Relaxed crystal structures

BiSI (Pmmn), relaxed in r2SCAN+rVV10:
{"group": "Pmmn", "origin": 2, "cell": {"a": 5.54, "b": 4.22, "c": 9.058}, "sites": [["Bi", "2b", 0.25, 0.75, 0.1252], ["S", "2a", 0.25, 0.25, 0.9194], ["I", "2a", 0.25, 0.25, 0.3751]]}

Bi2S2IBr (Pmm2), relaxed in r2SCAN+rVV10:
{"group": "Pmm2", "cell": {"a": 5.555, "b": 4.173, "c": 8.468}, "sites": [["Bi", "1b", 0, 0.5, 0.1315], ["S", "1a", 0, 0, 0.9085], ["I", "1a", 0, 0, 0.3988], ["Bi", "1c", 0.5, 0, 0.863], ["S", "1d", 0.5, 0.5, 0.0848], ["Br", "1d", 0.5, 0.5, 0.6236]]}

Bi2S2AtI (Pmm2), relaxed in r2SCAN+rVV10:
{"group": "Pmm2", "cell": {"a": 5.534, "b": 4.241, "c": 9.202}, "sites": [["Bi", "1b", 0, 0.5, 0.1234], ["S", "1a", 0, 0, 0.9228], ["I", "1a", 0, 0, 0.3704], ["Bi", "1c", 0.5, 0, 0.8775], ["S", "1d", 0.5, 0.5, 0.0806], ["At", "1d", 0.5, 0.5, 0.6226]]}

BiSI (Pmmn), relaxed in r2SCAN:
{"group": "Pmmn", "origin": 2, "cell": {"a": 5.53, "b": 4.245, "c": 9.665}, "sites": [["Bi", "2b", 0.25, 0.75, 0.122], ["S", "2a", 0.25, 0.25, 0.9305], ["I", "2a", 0.25, 0.25, 0.3577]]}
